Relaxed structures: Cmcm V2B3(010) on P63mc AlN(10-10)

5 cells of V2B3(010) on 3 of AlN(10-10), with [100] along [1-210]; the film is strained by +2.7% and +0.5% in the plane and −0.4% along its normal. The learned potential PET-MAD placed the film on the substrate, for up to three pairs of terminations. DFT then relaxed up to 6 Å on each side of the interface, with the rest of the substrate held and the rest of the film rigid, and the same atoms of each slab alone.

The strained slab of Cmcm V2B3(010) alone (60 B and 40 V atoms), relaxed in r2SCAN+rVV10:
100
Lattice="3.1016 0 0 0 14.9154 0 0 0 30.24" pbc="T T F"
V 1.555 2.194 6.91
V 1.555 5.177 6.91
V 1.555 8.16 6.91
V 1.555 11.143 6.91
V 1.555 14.126 6.91
B 0.004 0.702 7.455
B 0.004 3.686 7.454
B 0.004 6.669 7.454
B 0.004 9.652 7.454
B 0.004 12.635 7.454
B 0.004 2.194 8.386
B 0.004 5.177 8.386
B 0.004 8.16 8.386
B 0.004 11.143 8.386
B 0.004 14.126 8.386
V 1.555 0.703 9.296
V 1.555 3.686 9.296
V 1.555 6.669 9.296
V 1.555 9.652 9.296
V 1.555 12.635 9.296
B 0.005 2.194 10.132
B 0.005 5.177 10.132
B 0.005 8.16 10.132
B 0.005 11.143 10.132
B 0.005 14.126 10.132
B 0.005 0.703 10.987
B 0.005 3.686 10.987
B 0.005 6.669 10.987
B 0.005 9.652 10.987
B 0.005 12.635 10.987
V 1.556 2.194 11.845
V 1.556 5.177 11.845
V 1.556 8.16 11.845
V 1.556 11.143 11.845
V 1.556 14.126 11.845
B 0.004 0.702 12.708
B 0.004 3.685 12.708
B 0.004 6.669 12.708
B 0.004 9.652 12.708
B 0.004 12.635 12.708
B 0.004 2.193 13.649
B 0.004 5.176 13.649
B 0.004 8.16 13.649
B 0.004 11.143 13.649
B 0.004 14.126 13.649
V 1.555 0.702 14.29
V 1.555 3.685 14.29
V 1.555 6.668 14.29
V 1.555 9.651 14.29
V 1.555 12.635 14.29
V 0.003 2.193 15.945
V 0.003 5.176 15.945
V 0.003 8.159 15.945
V 0.003 11.142 15.945
V 0.003 14.125 15.945
B 1.554 0.701 16.587
B 1.554 3.684 16.587
B 1.554 6.668 16.587
B 1.554 9.651 16.587
B 1.554 12.634 16.587
B 1.555 2.193 17.527
B 1.555 5.176 17.527
B 1.555 8.16 17.527
B 1.555 11.143 17.527
B 1.555 14.126 17.527
V 0.004 0.702 18.39
V 0.004 3.685 18.39
V 0.004 6.668 18.39
V 0.004 9.651 18.39
V 0.004 12.634 18.39
B 1.555 2.195 19.248
B 1.555 5.178 19.248
B 1.555 8.161 19.248
B 1.555 11.144 19.248
B 1.555 14.127 19.248
B 1.555 0.703 20.1
B 1.555 3.686 20.1
B 1.555 6.669 20.1
B 1.555 9.652 20.1
B 1.555 12.636 20.1
V 0.004 2.194 20.925
V 0.004 5.178 20.925
V 0.004 8.161 20.925
V 0.004 11.144 20.925
V 0.004 14.127 20.925
B 1.553 0.703 21.826
B 1.553 3.686 21.826
B 1.553 6.669 21.826
B 1.553 9.652 21.826
B 1.553 12.635 21.826
B 1.552 2.192 22.796
B 1.552 5.176 22.796
B 1.552 8.159 22.796
B 1.552 11.142 22.796
B 1.552 14.125 22.796
V 0.001 0.702 23.278
V 0.001 3.686 23.278
V 0.001 6.669 23.278
V 0.001 9.652 23.278
V 0.001 12.635 23.278
